Relaxed surfaces of Rb2BeP2Zn (Pmma)

Miller indices refer to the conventional cell with roughly a = 11.2 Å, b = 3.9 Å, c = 6.7 Å. A slab's termination, or an adsorbate's site, needn't be the most stable one. Unless it was free, the lattice is the bulk crystal's, which may come from another functional.

A (010) slab (6 Be, 12 P, 12 Rb and 6 Zn atoms), relaxed in r2SCAN with the first 12 atoms held:
36
Lattice="6.7938 0 0 0 10.9497 0 0 0 25.7011" pbc="T T F"
Rb 3.397 0 11.87
Zn 1.126 2.737 11.87
P 5.563 2.737 11.87
Rb 3.397 5.475 11.87
P 1.231 8.212 11.87
Zn 5.668 8.212 11.87
Rb 0 0 13.831
P 2.379 2.737 13.831
Be 4.531 2.737 13.831
Rb 0 5.475 13.831
Be 2.263 8.212 13.831
P 4.415 8.212 13.831
Rb 3.397 0 7.398
Rb 3.397 5.475 7.398
P 5.409 2.737 7.959
P 1.385 8.212 7.959
Zn 0.736 2.737 8.476
Zn 6.058 8.212 8.476
Rb 0 0 9.907
P 2.438 2.737 9.907
Be 4.601 2.737 9.914
Rb 0 5.475 9.907
Be 2.193 8.212 9.914
P 4.356 8.212 9.907
P 5.61 2.737 15.726
P 1.183 8.212 15.726
Rb 3.397 0 15.82
Rb 3.397 5.475 15.82
Zn 1.223 2.737 15.884
Zn 5.571 8.212 15.884
Be 4.057 2.737 17.048
Be 2.737 8.212 17.048
P 2.291 2.737 17.938
P 4.503 8.212 17.938
Rb 0 0 18.36
Rb 0 5.475 18.36

A (011) slab (8 Be, 16 P, 16 Rb and 8 Zn atoms), relaxed in r2SCAN:
48
Lattice="7.8438 0 0 0 10.9497 0 0 0 30.6158" pbc="T T F"
Rb 1.897 0.756 9.233
Rb 5.809 0.963 9.232
P 3.732 8.797 9.382
P 0.125 8.554 9.462
Rb 1.929 5.275 9.746
Rb 5.883 5.236 9.865
Zn 5.854 8.689 10.187
Be 1.941 8.552 10.519
P 0.075 2.792 11.15
P 3.78 2.813 11.208
Zn 3.941 7.98 11.639
Be 7.811 8.014 11.561
Be 1.907 2.692 12.303
Zn 5.872 2.684 12.297
P 1.835 7.79 12.568
P 5.983 7.833 12.712
Rb 7.829 10.839 13.237
Rb 3.897 10.886 13.228
Rb 3.903 5.207 13.685
Rb 7.834 5.193 13.683
P 1.83 2.489 14.56
P 5.965 2.486 14.663
Be 5.885 7.942 14.904
Zn 1.991 7.965 14.945
Zn 3.88 2.49 15.638
Be 7.831 2.467 15.679
P 7.751 7.961 15.92
P 4.042 7.964 16.022
Rb 1.969 10.682 16.898
Rb 5.882 10.668 16.899
Rb 5.887 5.365 17.346
Rb 1.975 5.411 17.354
P 7.732 2.358 17.871
P 4.036 2.315 18.015
Zn 0 8.159 18.285
Be 3.964 8.167 18.28
Zn 1.931 2.505 18.943
Be 5.904 2.539 19.022
P 2.091 8.288 19.375
P 5.796 8.267 19.432
Be 3.93 3.077 20.063
Zn 0.018 3.213 20.395
Rb 7.833 10.71 20.718
Rb 3.942 10.75 20.837
P 5.747 3.08 21.12
P 2.14 3.321 21.201
Rb 3.974 6.23 21.35
Rb 0.062 6.437 21.35

A (100) slab (4 Be, 8 P, 8 Rb and 4 Zn atoms), relaxed in r2SCAN:
24
Lattice="6.7938 0 0 0 7.8409 0 0 0 26.8497" pbc="T T F"
Rb 6.671 0.301 8.195
Rb 3.373 5.44 8.166
P 2.349 0.013 10.461
Be 4.479 0.034 10.632
Zn 1.08 5.861 10.633
P 5.537 5.898 10.627
Zn 1.119 2.026 10.651
Be 4.54 3.895 10.712
P 5.546 1.972 10.772
P 2.385 3.937 10.86
Rb 0.031 0.012 13.379
Rb 3.426 5.901 13.398
Rb 3.368 1.98 13.451
Rb 6.763 3.932 13.471
P 4.408 0.016 15.99
P 1.248 5.892 16.078
Be 2.254 7.816 16.138
Zn 5.713 1.941 16.217
P 1.256 1.978 16.223
Be 2.315 3.954 16.218
Zn 5.675 5.947 16.199
P 4.445 3.934 16.389
Rb 3.421 1.519 18.684
Rb 0.123 4.222 18.655

A (110) slab (6 Be, 12 P, 12 Rb and 6 Zn atoms), relaxed in r2SCAN with the first 14 atoms held:
36
Lattice="6.7938 0 0 0 11.6304 0 0 0 26.973" pbc="T T F"
Rb 0 3.833 11.641
Rb 3.397 9.648 11.641
Zn 1.126 0.595 12.564
P 5.563 0.595 12.564
Be 2.263 6.41 12.564
P 4.415 6.41 12.564
Rb 3.397 3.172 13.486
Rb 0 8.987 13.486
P 1.231 5.749 14.409
Zn 5.668 5.749 14.409
P 2.379 11.565 14.409
Be 4.531 11.565 14.409
Rb 0 2.511 15.332
Rb 3.397 8.327 15.332
Rb 3.433 11.016 7.588
P 4.342 7.837 8.7
P 5.484 1.557 8.772
Rb 3.502 4.262 8.86
Rb 0.107 9.82 9.212
Zn 0.755 1.474 9.417
Be 2.675 7.354 9.636
Zn 5.48 7.022 10.596
Be 4.658 1.097 10.681
P 2.493 1.206 10.727
P 1.109 6.981 10.837
P 4.279 5.164 16.198
P 5.66 11.013 16.2
Be 2.117 5.14 16.276
Zn 1.288 11.024 16.383
Be 4.086 10.697 17.419
Zn 5.996 4.794 17.506
Rb 3.533 2.201 17.569
P 1.251 4.403 18.116
Rb 0.307 7.904 18.228
P 2.377 10.56 18.394
Rb 0.163 1.188 19.358
